Relaxed structures from a DFT study of these cases:
- C on O's site with added F near the interface of amorphous SiO2 on amorphous InGaZnO4 (model 2)
- C on O's site near the interface of amorphous SiO2 on amorphous InGaZnO4 (model 2)

They can include metastable forms and reference structures, such as a clean host or a free molecule. Learned potentials proposed many of the starting structures, and made any amorphous part.

A periodic cell (CGa20In20O149Si35Zn20), relaxed in r2SCAN:
245
Lattice="11 0 0 0 11 0 0 0 26.7144" pbc="T T T"
In 8.418 5.784 0.108
In 0.007 9.017 0.071
O 3.528 9.043 0.145
Zn 9.038 1.139 0.24
O 7.002 1.441 0.151
O 7.258 3.943 0.54
Zn 10.738 3.499 0.618
O 6.722 6.909 0.749
O 6.81 9.481 0.918
Zn 5.919 0.178 1.005
O 9.756 10.525 1.002
Ga 2.557 10.504 1.109
Zn 2.684 7.548 1.243
O 9.74 7.782 1.29
Zn 2.367 2.529 1.734
O 3.982 6.229 1.695
O 4.244 0.028 1.798
O 9.553 2.388 1.793
O 1.453 9.158 1.817
O 1.035 4.054 2.016
O 9.095 5.307 2.104
O 1.637 0.828 2.162
In 8.501 9.207 2.275
Zn 10.722 6.542 2.36
Zn 10.576 0.705 2.454
In 7.909 3.42 2.59
In 5.747 6.641 2.601
O 1.508 6.814 2.94
O 3.551 3.307 2.967
In 2.86 5.225 3.186
O 6.615 1.97 3.342
O 7.495 7.62 3.474
Ga 4.581 10.241 3.466
Ga 1.638 8.569 3.641
O 8.95 10.789 3.554
O 6.774 5.051 3.66
O 3.546 8.736 3.704
In 0.07 3.588 3.791
O 6.381 10.163 3.768
Ga 8.517 5.957 3.853
Zn 4.839 2.378 4.016
Zn 1.929 0.807 4.266
O 0.174 1.618 4.252
Ga 7.37 0.653 4.433
O 9.159 4.041 4.407
O 4.473 6.241 4.417
O 10.097 6.716 4.426
O 3.871 0.611 4.483
O 0.93 9.993 4.62
O 1.566 4.611 5.069
Zn 6.909 8.662 5.137
Zn 10.098 0.08 5.156
Ga 5.759 5.138 5.357
Ga 3.734 7.701 5.439
O 1.806 7.759 5.544
O 8.643 1.329 5.649
O 4.595 3.622 5.599
O 5.038 8.997 5.965
Ga 2.786 3.58 6.117
In 0.275 6.286 6.119
O 6.183 0.945 6.209
O 6.689 6.744 6.17
O 8.322 9.544 6.153
O 2.363 1.77 6.28
In 9.058 3.221 6.435
O 7.069 4.226 6.423
In 4.313 0.057 6.499
Ga 1.105 9.457 6.464
O 10.985 10.94 6.931
O 3.999 6.635 6.996
O 9.594 5.261 7.083
Zn 6.152 2.677 7.238
Zn 7.854 0.345 7.285
Ga 7.803 5.799 7.338
O 2.7 9.884 7.259
Ga 0.889 1.453 7.418
O 10.896 2.989 7.479
Zn 5.553 7.732 7.502
O 10.915 8.311 7.493
Ga 9.089 8.829 7.629
O 2.826 4.069 7.882
O 8.015 2.207 8.121
O 1.113 6.071 8.15
Ga 2.993 5.904 8.314
O 8.414 7.322 8.416
O 4.435 0.637 8.569
Zn 0.047 4.48 8.767
O 8.327 10.077 8.83
Zn 3.317 2.461 8.855
O 5.413 3.071 8.979
O 1.669 1.338 9.093
O 7.161 5.295 9.051
O 5.39 8.741 9.051
Ga 0.708 7.78 9.23
In 3.53 9.763 9.177
O 2.588 7.793 9.544
Ga 8.571 2.629 9.798
O 4.191 5.796 9.751
Ga 5.646 4.657 9.879
Ga 8.699 6.093 9.906
O 9.409 4.29 10.116
Zn 9.748 10.544 10.097
O 9.944 1.455 10.156
O 0.335 9.423 10.163
O 10.58 6.662 10.258
In 6.964 8.96 10.349
In 5.284 1.392 10.4
Ga 0.677 1.951 10.494
O 3.684 2.677 10.827
O 1.007 3.775 10.75
O 3.402 10.645 11.047
O 7.326 2.135 11.116
Ga 3.767 7.136 11.067
O 7.879 7.169 11.162
O 6.003 10.664 11.328
Ga 2.692 3.944 11.607
O 8.6 9.811 11.619
O 5.934 4.775 11.703
C 10.742 6.521 11.779
O 5.346 7.926 11.84
In 1.514 10.102 11.764
Zn 10.489 4.605 11.996
O 0.864 1.103 12.104
O 3.071 5.707 12.159
O 2.776 8.318 12.259
In 7.516 0.425 12.535
In 9.535 8.132 12.479
Zn 6.909 3.421 12.636
Zn 1.411 7.016 12.667
In 4.37 9.723 12.739
In 6.669 6.43 12.761
O 2.494 3.505 13.388
O 0.295 9.17 13.369
O 6.162 1.922 13.533
O 10.295 3.487 13.648
O 8.015 4.735 13.592
O 2.44 10.561 13.831
O 8.941 0.742 13.904
In 0.939 2.113 13.885
O 8.081 7.56 13.942
In 3.379 5.171 14.232
O 5.616 10.548 14.168
O 5.247 6.275 14.4
Si 1.143 9.933 14.54
Si 9.118 4.107 14.623
Si 5.58 1.054 14.78
O 2.058 6.565 15.001
O 0.15 0.142 15.06
Si 9.508 0.003 15.188
O 4.114 1.585 15.221
O 8.97 9.49 15.336
O 8.321 3.031 15.523
Si 8.094 8.147 15.453
O 3.962 8.254 15.597
O 1.612 2.55 15.723
O 9.797 5.11 15.728
Si 5.249 7.282 15.707
O 1.415 8.995 15.818
O 6.526 8.235 15.859
Si 2.448 7.778 16.013
O 6.548 1.187 16.086
Si 3.135 2.479 16.129
O 3.853 4.044 16.134
O 9.126 0.749 16.562
Si 7.95 1.849 16.555
O 8.771 7.275 16.613
O 5.076 6.261 16.956
Si 9.364 5.865 17.107
Si 4.641 4.779 17.412
O 2.502 7.476 17.595
O 3.155 1.998 17.657
O 5.916 3.92 17.824
O 8.251 5.041 17.934
O 7.926 2.402 18.069
O 10.551 6.185 18.158
O 0.748 0.803 18.401
Si 7.371 3.835 18.538
O 3.648 4.831 18.659
Si 2.021 1.79 18.782
Si 2.559 7.917 19.152
O 1.398 3.197 19.271
O 9.875 9.787 19.256
O 2.971 9.46 19.4
Si 10.862 0.066 19.56
Si 10.851 6.555 19.717
O 1.126 7.536 19.776
O 2.908 1.082 19.943
O 3.646 7.063 19.971
O 7.32 3.888 20.143
Si 3.791 5.475 20.149
O 9.935 1.148 20.356
O 9.685 7.436 20.438
O 0.112 5.152 20.507
Si 2.571 10.602 20.493
Si 9.299 9.002 20.604
O 0.974 10.522 20.62
Si 1.255 4.005 20.667
O 5.238 5.279 20.77
O 2.641 4.772 21.03
O 7.709 9.066 20.968
Si 6.466 4.462 21.396
Si 9.408 0.6 21.799
O 1 2.879 21.799
O 9.838 9.989 21.834
O 7.786 0.552 21.904
O 3.224 10.466 21.937
Si 7.258 10.024 22.232
O 5.841 3.248 22.255
O 7.339 5.462 22.281
O 5.67 9.877 22.331
O 10.056 1.522 22.95
Si 4.404 10.6 23.011
Si 0.479 2.268 23.194
O 4.864 1.097 23.392
O 9.628 4.988 23.417
O 8.811 7.403 23.374
Si 8.265 5.876 23.538
Si 5.3 2.626 23.625
O 7.869 9.743 23.717
O 1.401 1.216 24.035
O 3.949 3.361 24.198
O 0.486 3.48 24.247
O 0.952 6.004 24.292
Si 8.883 8.665 24.39
O 3.876 9.893 24.354
Si 10.788 4.894 24.514
O 6.462 2.818 24.753
O 3.236 7.331 24.816
O 10.328 9.154 24.843
O 7.569 5.634 24.945
Si 2.068 6.367 25.407
Si 4.008 8.654 25.373
O 5.595 8.337 25.457
Si 1.22 1.257 25.663
Si 3.471 3.517 25.734
O 8.17 8.191 25.798
O 2.759 4.952 25.935
O 10.246 4.906 26.064
O 10.798 1.819 26.199
O 2.393 2.351 26.267
O 1.547 10.797 26.268
Si 6.385 2.904 26.377
O 1.316 7.144 26.607
Si 6.748 8.256 26.556
O 4.776 3.172 26.678

A periodic cell (CGa20In20O149Si35Zn20, charge +3, net moment 1 μB), relaxed in r2SCAN:
245
Lattice="11 0 0 0 11 0 0 0 26.7144" pbc="T T T"
O 4.625 3.154 0.029
O 1.196 6.919 0.124
O 3.61 8.955 0.1
Zn 8.822 1.323 0.151
O 6.828 1.414 0.291
In 10.757 9.063 0.284
Zn 10.807 3.422 0.571
O 7.131 3.91 0.647
O 6.553 9.489 0.697
O 6.593 6.87 0.788
Ga 2.608 10.319 0.862
O 9.448 10.623 0.865
Zn 5.704 0.17 1.209
Zn 2.772 7.58 1.21
O 3.841 0.444 1.513
Zn 2.862 2.143 1.609
Zn 0.079 6.079 1.625
O 3.891 6.163 1.699
O 1.398 9.176 1.727
O 9.512 2.472 1.757
O 1.01 4.288 1.916
O 9.145 5.535 1.895
O 9.677 8.091 1.985
In 8.108 9.581 2.193
Zn 10.342 0.694 2.268
O 1.17 1.335 2.463
In 5.626 6.72 2.655
In 8.167 3.741 2.788
O 3.481 3.187 3.069
In 2.808 5.144 3.085
O 1.152 6.749 3.233
Ga 8.755 6.874 3.171
O 3.556 8.697 3.201
O 6.319 10.671 3.178
O 7.231 8.006 3.402
O 6.79 2.371 3.547
Ga 1.673 8.552 3.549
O 8.994 10.927 3.543
In 0.454 3.103 3.594
O 6.932 5.317 3.584
Ga 4.692 10.024 3.777
Zn 4.948 2.43 3.983
Zn 1.972 0.65 4.147
O 9.742 3.949 4.322
O 3.892 0.592 4.401
Ga 7.463 0.883 4.38
O 4.501 6.22 4.511
O 1.003 9.935 4.576
O 1.855 4.538 4.936
O 9.443 6.868 4.904
O 0.664 1.735 5.16
In 0.422 6.137 5.249
Zn 10.186 10.985 5.165
Ga 6.104 5.236 5.28
Zn 7.041 8.605 5.336
O 5.067 9.119 5.423
O 8.834 1.346 5.598
Ga 3.864 7.637 5.588
O 1.955 7.758 5.551
O 4.983 3.731 5.765
O 6.329 0.94 6.057
Ga 3.118 3.771 6.101
O 6.768 6.832 6.177
O 8.474 9.558 6.225
In 9.44 3.184 6.341
O 7.609 4.434 6.318
In 4.396 0.33 6.479
Ga 8.575 6.097 6.466
Ga 1.308 9.429 6.484
O 2.918 1.987 6.629
O 10.3 5.232 6.817
O 0.131 10.851 6.912
Ga 1.065 1.455 7.059
Zn 6.426 2.874 7.124
Zn 7.992 0.341 7.199
O 2.959 9.941 7.174
O 4.031 6.927 7.288
O 0.192 8.439 7.718
Ga 9.368 8.879 7.688
O 0.008 2.816 7.83
O 2.67 4.343 7.807
O 8.145 2.166 7.944
Zn 5.852 7.313 7.906
O 8.736 7.131 8.099
Zn 0.431 4.636 8.371
Ga 2.941 6.068 8.445
O 4.654 0.872 8.59
Zn 3.24 2.411 8.659
O 5.695 9.017 8.8
O 1.729 1.147 8.895
O 8.613 10.098 8.887
O 6.135 3.231 9.133
O 1.194 6.264 9.068
In 3.835 9.965 9.122
O 6.432 5.987 9.184
Ga 0.92 8.043 9.384
Ga 8.031 2.839 9.644
Ga 8.191 6.156 9.609
O 2.742 8.3 9.82
Ga 0.543 2.097 9.89
Ga 5.375 4.685 10.025
O 8.879 4.512 10.073
O 3.809 5.773 10.058
Zn 9.633 0.033 10.261
O 9.695 1.964 10.277
In 7.09 9.203 10.287
O 3.859 3.196 10.402
In 5.256 1.545 10.528
O 0.876 3.86 10.53
O 0.12 9.077 10.731
O 8.181 7.396 11.02
O 3.592 10.914 11.081
O 7.257 2.216 11.301
Ga 2.572 4.285 11.284
Ga 3.648 7.314 11.255
O 6.119 10.769 11.373
Zn 9.99 3.687 11.477
O 0.776 1.204 11.559
O 8.611 10.124 11.642
In 1.67 10.322 11.665
O 5.839 4.892 11.801
O 5.389 7.95 11.774
O 10.534 6.047 12.143
O 2.689 6.011 12.298
In 9.64 8.485 12.269
O 2.871 8.67 12.525
In 6.79 6.514 12.68
In 4.662 9.805 12.652
In 7.533 0.597 12.759
Zn 6.752 3.529 12.77
O 2.588 3.487 12.978
C 0.13 5.888 13.103
O 10.238 3.441 13.413
In 0.99 2.077 13.454
O 8.052 4.789 13.539
Zn 1.769 7.382 13.512
O 5.994 2.006 13.61
O 8.342 7.59 13.717
O 0.231 8.642 13.671
O 1.511 10.961 13.723
O 9.193 0.569 13.966
In 3.401 4.97 14.162
O 5.731 10.6 14.22
O 5.241 6.069 14.263
Si 9.117 4.018 14.52
Si 0.876 9.819 14.668
Si 5.468 1.088 14.853
O 3.901 1.356 15.148
O 2.375 6.548 15.184
O 1.501 2.593 15.337
O 8.25 2.874 15.256
Si 8.255 7.966 15.319
O 8.329 9.546 15.388
Si 9.292 10.833 15.396
O 1.997 9.106 15.547
Si 5.359 6.936 15.649
O 9.812 4.862 15.731
O 4.352 8.196 15.66
O 10.808 10.396 15.689
O 6.833 7.453 15.827
Si 2.914 2.33 15.991
O 3.769 3.812 16.074
Si 2.821 7.851 16.099
O 6.351 1.385 16.179
O 9.315 7.272 16.299
Si 7.846 1.94 16.525
O 8.867 0.72 16.65
O 4.882 6.011 16.864
Si 9.415 5.814 17.018
Si 4.492 4.553 17.395
O 2.778 1.833 17.489
O 8.035 5.287 17.718
O 2.613 7.663 17.656
O 8.05 2.677 17.929
O 5.827 3.832 17.868
O 10.481 5.986 18.21
O 0.524 0.674 18.432
Si 7.333 4.01 18.456
O 3.479 4.657 18.617
Si 1.787 1.675 18.741
O 1.2 3.096 19.23
Si 2.544 7.86 19.262
O 9.762 9.652 19.363
Si 10.72 10.95 19.645
O 1.067 7.426 19.728
O 2.97 9.359 19.652
O 2.775 1.023 19.846
Si 10.791 6.44 19.751
O 3.572 6.877 20.001
O 7.365 4.005 20.064
Si 3.672 5.281 20.121
O 9.783 1.021 20.442
O 9.642 7.312 20.505
O 0.032 5.059 20.575
Si 2.487 10.605 20.566
Si 1.129 3.867 20.652
O 5.115 5.023 20.717
Si 9.223 8.864 20.716
O 0.889 10.476 20.685
O 2.54 4.579 21.017
O 7.639 8.895 21.113
Si 6.454 4.428 21.346
O 0.872 2.72 21.763
Si 9.302 0.475 21.895
O 9.764 9.868 21.944
O 7.688 0.402 22.039
O 3.169 10.658 22.006
O 7.25 5.562 22.154
O 6 3.213 22.327
Si 7.175 9.873 22.348
O 5.579 9.765 22.411
O 9.943 1.429 23.031
Si 4.372 10.612 23.05
Si 0.37 2.185 23.185
O 9.447 4.842 23.416
O 4.939 1.058 23.48
Si 8.143 5.827 23.462
O 8.848 7.298 23.453
Si 5.356 2.603 23.666
O 7.779 9.579 23.849
O 1.31 1.153 24.038
O 3.96 3.322 24.19
O 0.421 3.45 24.192
O 0.73 6 24.388
O 3.804 9.845 24.364
Si 10.627 4.808 24.491
Si 8.843 8.534 24.491
O 7.312 5.583 24.801
O 6.421 2.804 24.885
O 2.981 7.316 24.89
O 10.274 9.014 25.022
O 5.514 8.078 25.327
Si 3.967 8.543 25.275
Si 1.887 6.274 25.472
Si 1.109 1.232 25.646
Si 3.388 3.462 25.687
O 2.639 4.876 25.889
O 8.13 7.999 25.908
O 10.08 4.805 26.048
O 10.685 1.805 26.161
O 2.312 2.289 26.235
O 1.364 10.789 26.335
Si 6.25 2.865 26.5
Si 6.613 8.155 26.501
In 8.135 5.592 26.65

A periodic cell (CGa20In20O149Si35Zn20, charge +2, net moment 2 μB), relaxed in r2SCAN:
245
Lattice="11 0 0 0 11 0 0 0 26.7144" pbc="T T T"
In 0.004 9.02 0.045
In 8.418 5.789 0.083
O 3.539 9.034 0.147
Zn 9.046 1.15 0.228
O 7.015 1.452 0.167
O 7.268 3.946 0.537
Zn 10.763 3.508 0.575
O 6.719 6.897 0.747
Zn 5.899 0.154 0.918
O 6.793 9.465 0.911
O 9.751 10.532 0.998
Ga 2.565 10.494 1.085
Zn 2.683 7.541 1.216
O 9.745 7.791 1.28
Zn 2.395 2.529 1.691
O 3.966 6.223 1.705
O 4.25 0.035 1.777
O 9.605 2.415 1.828
O 1.463 9.152 1.808
O 1.067 4.07 1.979
O 1.643 0.83 2.144
O 9.104 5.319 2.1
In 8.496 9.204 2.247
Zn 10.73 6.547 2.323
Zn 10.594 0.686 2.424
In 7.911 3.429 2.564
In 5.738 6.646 2.59
O 3.489 3.272 3.045
O 1.487 6.81 2.976
In 2.837 5.214 3.165
O 6.635 1.991 3.365
Ga 4.586 10.241 3.434
O 7.48 7.628 3.465
O 6.774 5.055 3.65
Ga 1.65 8.575 3.617
O 8.957 10.765 3.557
In 0.035 3.547 3.689
O 3.555 8.733 3.719
Ga 8.513 5.977 3.823
O 6.375 10.157 3.789
Zn 4.854 2.371 4.006
Zn 1.946 0.803 4.2
O 0.197 1.613 4.272
Ga 7.388 0.64 4.398
O 9.169 4.043 4.4
O 4.465 6.226 4.435
O 10.059 6.756 4.446
O 3.872 0.606 4.462
O 0.95 9.986 4.613
Zn 10.127 0.079 5.129
O 1.534 4.594 5.068
Zn 6.907 8.661 5.129
Ga 5.774 5.13 5.333
Ga 3.74 7.691 5.443
O 4.619 3.61 5.633
O 1.808 7.755 5.58
O 8.639 1.279 5.656
In 0.303 6.26 6.037
O 5.032 8.982 5.997
Ga 2.787 3.564 6.068
O 6.17 0.942 6.218
O 6.711 6.748 6.17
O 8.282 9.506 6.231
O 2.407 1.756 6.323
In 9.057 3.175 6.38
O 7.102 4.224 6.406
Ga 1.126 9.458 6.448
In 4.3 0.059 6.469
O 10.985 10.926 6.921
O 3.99 6.637 7.037
O 9.64 5.211 7.083
Zn 6.125 2.686 7.19
Zn 7.818 0.313 7.267
Ga 7.842 5.786 7.28
O 2.696 9.911 7.282
Ga 0.905 1.421 7.402
O 10.848 2.911 7.51
Zn 5.568 7.713 7.501
O 10.944 8.368 7.564
Ga 9.11 8.819 7.675
O 2.728 4.055 7.85
O 7.994 2.21 8.117
O 1.089 6.13 8.219
Ga 2.961 5.855 8.289
O 8.565 7.232 8.454
O 4.451 0.649 8.569
Zn 0.024 4.495 8.576
Zn 3.297 2.447 8.798
O 5.38 3.085 8.936
O 8.328 10.052 8.883
O 6.955 5.406 8.975
O 1.654 1.312 9.106
O 5.432 8.703 9.072
Ga 0.777 7.855 9.211
In 3.609 9.783 9.162
O 2.6 7.922 9.613
Ga 8.519 2.634 9.788
O 4.016 5.744 9.83
Ga 5.513 4.65 9.868
Ga 8.426 6.035 9.898
Zn 9.71 10.613 10.135
O 9.913 1.519 10.212
O 9.305 4.385 10.179
In 5.251 1.432 10.391
In 6.961 9.025 10.376
O 0.166 9.31 10.355
Ga 0.674 1.961 10.483
O 10.926 6.617 10.55
O 3.67 2.77 10.779
O 0.953 3.79 10.794
O 3.414 10.665 11.05
O 7.277 2.173 11.115
Ga 3.695 7.154 11.113
O 8.017 7.215 11.224
O 5.981 10.702 11.332
Ga 2.665 3.999 11.605
O 5.961 4.845 11.657
O 8.554 9.879 11.671
In 1.541 10.11 11.744
C 10.911 6.526 11.834
O 5.345 7.925 11.842
Zn 10.408 4.449 11.91
O 0.843 1.085 12.088
O 2.952 5.759 12.24
O 2.766 8.349 12.312
In 9.54 8.268 12.491
In 7.438 0.487 12.589
Zn 6.888 3.47 12.624
In 4.384 9.752 12.743
In 6.678 6.464 12.779
Zn 1.48 7.118 13.118
O 2.537 3.473 13.371
O 0.339 8.991 13.437
O 6.098 2.013 13.546
O 8.096 4.767 13.486
O 10.357 3.558 13.646
O 8.955 0.831 13.85
O 2.393 10.567 13.807
In 0.971 2.099 13.866
O 8.186 7.516 13.93
O 5.647 10.616 14.145
In 3.405 5.107 14.275
O 5.252 6.239 14.39
Si 9.142 4.158 14.602
Si 1.139 9.916 14.564
Si 5.559 1.116 14.798
O 0.117 0.115 14.992
O 2.075 6.593 15.008
Si 9.473 0.061 15.139
O 4.074 1.566 15.245
O 8.906 9.554 15.221
Si 8.133 8.16 15.431
O 8.312 3.078 15.459
O 3.991 8.241 15.589
O 1.587 2.554 15.71
O 9.778 5.174 15.71
Si 5.266 7.247 15.703
O 6.555 8.188 15.787
O 1.459 9.021 15.852
O 6.545 1.261 16.08
Si 2.487 7.801 16.064
Si 3.1 2.466 16.162
O 3.83 4.03 16.157
O 9.117 0.799 16.514
Si 7.957 1.92 16.534
O 8.859 7.37 16.61
O 5.076 6.237 16.945
Si 9.356 5.915 17.112
Si 4.624 4.768 17.446
O 2.539 7.474 17.623
O 3.111 1.987 17.678
O 5.892 3.902 17.85
O 8.166 5.133 17.866
O 7.982 2.49 18.032
O 10.534 6.16 18.177
O 0.715 0.798 18.416
Si 7.369 3.893 18.532
O 3.614 4.851 18.668
Si 1.98 1.784 18.816
Si 2.557 7.918 19.197
O 1.369 3.203 19.28
O 9.844 9.782 19.263
O 2.966 9.46 19.427
Si 10.833 0.056 19.58
Si 10.834 6.551 19.74
O 1.107 7.536 19.767
O 2.875 1.082 19.968
O 3.63 7.055 20.018
O 7.356 3.936 20.131
Si 3.772 5.465 20.177
O 9.912 1.142 20.374
O 9.664 7.431 20.442
O 0.1 5.156 20.531
Si 2.547 10.6 20.521
Si 9.271 8.997 20.615
O 0.95 10.503 20.628
Si 1.234 4 20.685
O 5.231 5.25 20.752
O 7.681 9.056 20.973
O 2.628 4.753 21.051
Si 6.477 4.472 21.392
Si 9.38 0.592 21.816
O 0.971 2.867 21.803
O 9.812 9.98 21.845
O 7.759 0.543 21.915
O 3.189 10.47 21.968
O 5.878 3.245 22.25
Si 7.228 10.016 22.234
O 7.326 5.495 22.271
O 5.639 9.869 22.325
O 10.033 1.509 22.971
Si 4.39 10.607 23.018
Si 0.455 2.259 23.199
O 4.865 1.103 23.385
O 9.614 4.981 23.407
O 8.826 7.405 23.378
Si 8.259 5.884 23.529
Si 5.315 2.626 23.613
O 7.831 9.73 23.723
O 1.393 1.212 24.032
O 3.968 3.371 24.188
O 0.468 3.472 24.254
O 0.944 6.001 24.279
Si 8.871 8.671 24.385
O 3.88 9.913 24.377
Si 10.777 4.894 24.497
O 6.47 2.81 24.753
O 3.22 7.339 24.808
O 10.307 9.188 24.838
O 7.555 5.636 24.934
Si 2.059 6.364 25.392
O 5.589 8.315 25.447
Si 4.006 8.651 25.363
Si 1.225 1.252 25.655
Si 3.48 3.523 25.717
O 8.171 8.181 25.801
O 2.756 4.951 25.927
O 10.242 4.916 26.054
O 10.807 1.815 26.213
O 2.405 2.347 26.261
O 1.544 10.79 26.261
Si 6.388 2.909 26.371
Si 6.741 8.239 26.543
O 1.307 7.135 26.603
O 4.779 3.179 26.68

A periodic cell (CGa20In20O149Si35Zn20, charge +3, net moment 1 μB), relaxed in r2SCAN:
245
Lattice="11 0 0 0 11 0 0 0 26.7144" pbc="T T T"
In 8.316 5.692 0.036
O 1.317 6.962 0.051
O 3.584 9.094 0.14
In 10.984 9.091 0.051
Zn 8.971 1.128 0.214
O 6.976 1.385 0.18
Zn 10.688 3.421 0.538
O 7.228 3.89 0.556
O 6.695 6.867 0.719
O 6.813 9.433 0.908
Zn 5.871 0.084 0.961
O 9.729 10.553 0.999
Ga 2.556 10.534 1.072
Zn 2.783 7.638 1.214
O 9.867 7.826 1.32
Zn 0.023 6.291 1.638
Zn 2.349 2.604 1.659
O 4.213 0.056 1.814
O 9.545 2.403 1.812
O 3.964 6.275 1.75
O 1.508 9.141 1.78
O 0.976 4.158 1.892
O 9.127 5.361 2.047
O 1.587 0.879 2.075
In 8.549 9.194 2.239
Zn 10.524 0.728 2.43
In 7.93 3.489 2.619
In 5.768 6.684 2.594
O 3.37 3.325 3.086
O 1.318 6.739 3.071
In 2.85 5.313 3.243
O 6.593 2.077 3.39
O 7.482 7.699 3.416
Ga 4.53 10.248 3.475
O 8.916 10.806 3.542
O 6.837 5.134 3.647
Ga 1.553 8.515 3.585
In 0.112 3.578 3.688
Ga 8.633 6.104 3.743
O 3.479 8.742 3.738
O 6.324 10.209 3.791
Zn 4.792 2.425 3.993
Zn 1.907 0.731 4.07
O 0.234 1.642 4.288
Ga 7.338 0.694 4.389
O 9.266 4.114 4.382
O 3.796 0.646 4.463
O 4.489 6.279 4.455
O 0.901 9.963 4.556
O 9.756 6.988 4.853
Zn 10.088 0.098 5.106
O 1.537 4.622 5.117
Zn 6.922 8.697 5.107
Ga 5.837 5.191 5.32
Ga 3.721 7.745 5.455
O 8.623 1.329 5.627
O 4.629 3.695 5.645
O 1.775 7.757 5.617
In 0.253 6.278 6.021
O 5.023 9.03 5.988
Ga 2.816 3.64 6.122
O 6.148 1.003 6.19
O 6.723 6.799 6.181
O 8.25 9.578 6.242
In 9.104 3.195 6.366
O 7.162 4.268 6.373
Ga 1.121 9.464 6.408
In 4.284 0.12 6.468
O 2.567 1.838 6.539
O -0.001 10.945 6.847
O 9.714 5.145 7.144
O 3.956 6.704 7.055
Zn 7.79 0.353 7.243
Zn 6.143 2.755 7.153
Ga 7.939 5.835 7.211
O 2.677 9.956 7.265
Ga 0.958 1.371 7.395
O 10.881 2.837 7.505
Zn 5.58 7.74 7.487
O 10.948 8.482 7.623
Ga 9.094 8.841 7.652
O 2.588 4.163 7.911
O 7.976 2.229 8.113
Ga 2.939 5.972 8.332
Zn 0.347 4.403 8.445
O 1.062 6.224 8.366
O 8.676 7.214 8.428
O 4.484 0.663 8.576
Zn 3.269 2.443 8.729
O 5.333 3.168 8.877
O 6.933 5.506 8.904
O 8.293 10.048 8.878
O 1.649 1.217 9.127
O 5.392 8.698 9.076
In 3.6 9.826 9.148
Ga 0.744 7.929 9.223
O 2.538 8.025 9.697
Ga 8.49 2.665 9.782
Ga 5.521 4.727 9.812
O 4.029 5.834 9.835
Ga 8.396 6.037 9.872
Zn 9.623 10.671 10.13
O 9.887 1.549 10.217
In 5.268 1.506 10.347
O 9.158 4.385 10.316
In 6.9 9.079 10.376
Ga 0.671 1.912 10.475
O 10.966 9.185 10.544
O 3.633 2.767 10.721
O 0.924 3.749 10.754
O 10.99 6.568 10.831
O 7.238 2.191 11.111
O 3.359 10.637 11.056
Ga 3.714 7.172 11.161
O 8.144 7.272 11.207
O 5.906 10.757 11.326
Ga 2.633 3.969 11.583
O 6.025 4.903 11.596
O 8.442 9.989 11.646
In 1.529 10.064 11.746
O 5.395 7.95 11.85
Zn 10.295 4.226 11.917
C 0.153 6.188 11.962
O 0.795 1.031 12.082
O 2.933 5.73 12.229
O 2.796 8.325 12.389
In 9.549 8.47 12.391
In 7.346 0.54 12.626
Zn 6.877 3.509 12.608
In 4.382 9.785 12.741
In 6.768 6.486 12.757
O 2.539 3.424 13.341
Zn 1.544 7.107 13.261
O 0.329 8.914 13.437
O 8.142 4.742 13.488
O 6.064 2.094 13.59
O 10.345 3.434 13.677
O 8.923 0.781 13.847
O 8.365 7.489 13.849
O 2.349 10.563 13.802
In 1.004 2.022 13.875
O 5.657 10.667 14.122
In 3.446 5.032 14.257
O 5.276 6.187 14.316
Si 9.155 4.096 14.624
Si 1.122 9.876 14.572
Si 5.539 1.15 14.818
O 0.099 0.07 14.992
Si 9.452 0.035 15.143
O 2.148 6.526 15.065
O 8.941 9.513 15.222
O 4.038 1.537 15.255
Si 8.211 8.096 15.369
O 8.28 3.051 15.474
O 4.043 8.218 15.544
Si 5.305 7.2 15.625
O 6.613 8.117 15.619
O 1.586 2.559 15.708
O 9.821 5.098 15.724
O 1.488 8.957 15.824
O 6.516 1.255 16.105
Si 2.557 7.774 16.076
Si 3.091 2.459 16.181
O 3.856 4.004 16.153
O 9.094 0.767 16.516
Si 7.94 1.893 16.554
O 8.871 7.297 16.572
O 5.127 6.208 16.881
Si 9.391 5.862 17.114
Si 4.654 4.762 17.434
O 2.629 7.496 17.636
O 3.106 1.991 17.695
O 5.913 3.895 17.858
O 8.21 5.088 17.885
O 7.983 2.45 18.051
O 10.566 6.155 18.169
O 0.71 0.803 18.415
Si 7.389 3.861 18.546
O 3.633 4.882 18.643
Si 1.968 1.791 18.827
Si 2.599 7.928 19.212
O 1.358 3.212 19.279
O 9.84 9.786 19.256
O 2.997 9.472 19.436
Si 10.831 0.055 19.578
Si 10.861 6.56 19.73
O 1.136 7.543 19.741
O 2.861 1.097 19.983
O 3.654 7.057 20.047
O 7.372 3.89 20.142
Si 3.791 5.462 20.168
O 9.913 1.142 20.375
O 9.69 7.436 20.433
O 0.117 5.175 20.539
Si 2.549 10.607 20.521
Si 9.28 8.995 20.61
O 0.952 10.491 20.616
Si 1.24 4.01 20.685
O 5.247 5.216 20.734
O 2.647 4.743 21.037
O 7.693 9.036 20.974
Si 6.491 4.45 21.387
Si 9.373 0.59 21.813
O 0.966 2.888 21.813
O 9.815 9.981 21.843
O 7.752 0.525 21.918
O 3.193 10.477 21.965
O 7.354 5.495 22.226
Si 7.234 9.991 22.234
O 5.901 3.24 22.275
O 5.645 9.828 22.32
O 10.014 1.521 22.965
Si 4.402 10.581 23.003
Si 0.439 2.262 23.194
O 4.902 1.065 23.387
O 9.62 4.97 23.417
O 8.846 7.387 23.373
Si 8.262 5.874 23.499
Si 5.333 2.591 23.618
O 7.837 9.706 23.727
O 1.37 1.197 24.015
O 3.967 3.311 24.189
O 0.462 3.459 24.276
O 3.866 9.873 24.347
O 0.942 5.992 24.36
Si 8.882 8.65 24.382
Si 10.77 4.881 24.516
O 6.465 2.776 24.781
O 10.319 9.173 24.834
O 7.511 5.608 24.878
O 3.183 7.323 24.924
O 5.598 8.301 25.433
Si 4.019 8.648 25.363
Si 2.069 6.287 25.478
Si 1.185 1.22 25.631
Si 3.475 3.445 25.712
O 8.19 8.142 25.8
O 2.786 4.882 25.951
O 10.214 4.907 26.075
O 10.756 1.76 26.182
O 1.518 10.757 26.241
O 2.365 2.304 26.253
Si 6.358 2.839 26.396
Si 6.754 8.22 26.529
O 4.747 3.087 26.701
